Relaxed structures from a DFT study of these cases:
- solid Sn(C8H14NS2)2(Me)2 (C8H14NS2 has SMILES CN(C(=S)[S-])C1CCCCC1); molecular crystal, 4 formula units per primitive cell
- gaseous Sn(C8H14NS2)2(Me)2 (C8H14NS2 has SMILES CN(C(=S)[S-])C1CCCCC1); 4 formula units per primitive cell

They can include metastable forms, forms that only their symmetry keeps from distorting, and reference structures, such as a clean host or a free molecule. Many lattices were held, and may come from another functional.

The crystal (SnC18H34N2S4), relaxed in rev-vdW-DF2 with the lattice free:
{"group": "Pnma", "cell": {"a": 12.886, "b": 19.976, "c": 8.753}, "sites": [["C", "4c", 0.0728, 0.75, 0.398], ["C", "4c", 0.1274, 0.75, 0.9383], ["C", "8d", 0.0447, 0.0966, 0.386], ["C", "8d", 0.0957, 0.1593, 0.32], ["C", "8d", 0.122, 0.0386, 0.3972], ["C", "8d", 0.1485, 0.1448, 0.1668], ["C", "8d", 0.153, 0.0233, 0.8139], ["C", "8d", 0.173, 0.0249, 0.2423], ["C", "8d", 0.2085, 0.596, 0.2184], ["C", "8d", 0.2276, 0.0876, 0.1811], ["H", "4c", 0.0114, 0.25, 0.6213], ["H", "4c", 0.0429, 0.75, 0.9214], ["H", "8d", 0.0118, 0.1073, 0.5], ["H", "8d", 0.0207, 0.5818, 0.6888], ["H", "8d", 0.0369, 0.1988, 0.3059], ["H", "8d", 0.0836, 0.5076, 0.4371], ["H", "8d", 0.0887, 0.1313, 0.0813], ["H", "8d", 0.0957, 0.0181, 0.7213], ["H", "8d", 0.0967, 0.7045, 0.4592], ["H", "8d", 0.1118, 0.0106, 0.1604], ["H", "8d", 0.1296, 0.0662, 0.8841], ["H", "8d", 0.1519, 0.5221, 0.885], ["H", "8d", 0.1534, 0.1785, 0.4027], ["H", "8d", 0.1617, 0.7044, 0.8898], ["H", "8d", 0.1831, 0.0514, 0.4809], ["H", "8d", 0.1877, 0.1899, 0.1223], ["H", "8d", 0.2102, 0.6035, 0.7603], ["H", "8d", 0.2352, 0.5771, 0.5699], ["N", "8d", 0.2426, 0.534, 0.2533], ["S", "8d", 0.0844, 0.6112, 0.1598], ["S", "8d", 0.2039, 0.1626, 0.7346], ["Sn", "4c", 0.153, 0.75, 0.182]]}

A free molecule (18 C, 34 H, 2 N, 4 S and 1 Sn atoms), relaxed in rev-vdW-DF2:
59
pbc="F F F"
H 0.648 -4.674 -1.47
H 1.971 -5.165 -2.569
H 0.885 -3.816 -3.014
H -4.821 0.802 0.736
H -5.583 2.399 0.478
H -4.584 1.66 -0.808
H 5.689 -6.255 -2.605
H 7.214 -5.587 -2
H -6.322 5.771 2.239
H -5.363 7.005 3.072
H 6.275 -4.181 -3.863
H 6.375 -3.267 -2.349
H 6.028 -4.527 -0.083
H 5.7 -6.267 -0.11
H -4.827 6.935 0.615
H -3.411 6.531 1.597
H -3.758 5.271 3.864
H -5.402 4.849 4.368
H 4.174 -2.848 -3.43
H 3.856 -4.596 -3.506
H 3.502 -5.883 -1.19
H 3.602 -4.922 0.302
H -3.594 4.929 -0.297
H -5.262 4.535 0.171
H -5.617 3.247 2.487
H -4.165 2.855 3.435
H 4.253 -2.913 -0.968
H -2.731 4.079 1.849
H 0.854 -1.395 2.265
H -0.381 -0.158 2.763
H 1.368 0.271 2.719
H 0.288 2.269 -1.604
H 1.523 1.032 -2.102
H 1.91 2.239 -0.822
S 2.893 -1.125 -0.182
S -0.888 2.66 1.343
S 0.158 -1.954 -1.062
S -2.19 0.398 -0.115
C 1.875 -2.245 -0.96
C -2.291 1.927 0.72
N 2.332 -3.387 -1.525
N -3.523 2.476 0.836
C 1.407 -4.31 -2.18
C -4.691 1.795 0.279
C 6.129 -5.398 -2.061
C -5.293 6.039 2.545
C 5.859 -4.11 -2.845
C 5.523 -5.326 -0.656
C -4.414 6.176 1.298
C -4.75 4.959 3.486
C 4.357 -3.807 -2.915
C 4.02 -5.03 -0.713
C -4.274 4.836 0.566
C -4.611 3.612 2.768
C 3.763 -3.742 -1.503
C -3.734 3.764 1.52
C 0.576 -0.334 2.259
C 1.118 1.632 -1.278
Sn 0.356 0.273 0.206

A free molecule (18 C, 34 H, 2 N, 4 S and 1 Sn atoms), relaxed in rev-vdW-DF2:
59
pbc="F F F"
H -1.452 4.854 3.396
H -0.179 4.617 4.638
H -1.656 3.599 4.638
H -3.529 -2.451 -4.329
H -2.628 -3.996 -4.471
H -3.733 -3.706 -3.088
H 3.669 4.453 5.104
H 4.995 3.526 4.385
H 0.852 -5.454 -5.373
H 2.518 -5.189 -4.832
H 3.478 2.049 5.743
H 3.488 1.573 4.038
H 3.789 3.423 2.208
H 3.975 5.108 2.716
H 1.122 -6.237 -3.019
H 1.721 -4.642 -2.536
H 2.021 -2.793 -4.365
H 1.619 -3.177 -6.046
H 1.147 1.594 4.883
H 1.341 3.271 5.437
H 1.647 5.156 3.572
H 1.642 4.637 1.873
H -0.684 -4.849 -1.93
H -1.09 -5.279 -3.606
H -0.784 -3.395 -5.47
H -0.19 -1.806 -4.94
H 1.544 2.269 2.547
H 0.148 -2.643 -2.647
H -2.715 -0.592 2.564
H -3.063 -1.818 1.268
H -4.274 -0.545 1.664
H -2.484 1.743 -2.255
H -2.136 2.969 -0.959
H -3.806 2.334 -1.183
S -2.628 2.579 2.175
S -3.697 -1.178 -1.799
S -0.11 1.256 1.252
S -0.769 -1.062 -1.2
C -0.943 2.404 2.276
C -2.118 -1.727 -2.093
N -0.223 3.149 3.146
N -1.881 -2.683 -3.021
C -0.915 4.11 4.004
C -3.005 -3.242 -3.771
C 3.904 3.674 4.355
C 1.476 -4.865 -4.675
C 3.182 2.377 4.733
C 3.472 4.161 2.968
C 1.039 -5.159 -3.237
C 1.329 -3.375 -5.002
C 1.659 2.546 4.666
C 1.951 4.341 2.89
C -0.397 -4.685 -2.982
C -0.105 -2.89 -4.758
C 1.241 3.038 3.275
C -0.532 -3.195 -3.317
C -3.205 -0.783 1.602
C -2.737 2.099 -1.249
Sn -2.301 0.509 0.137
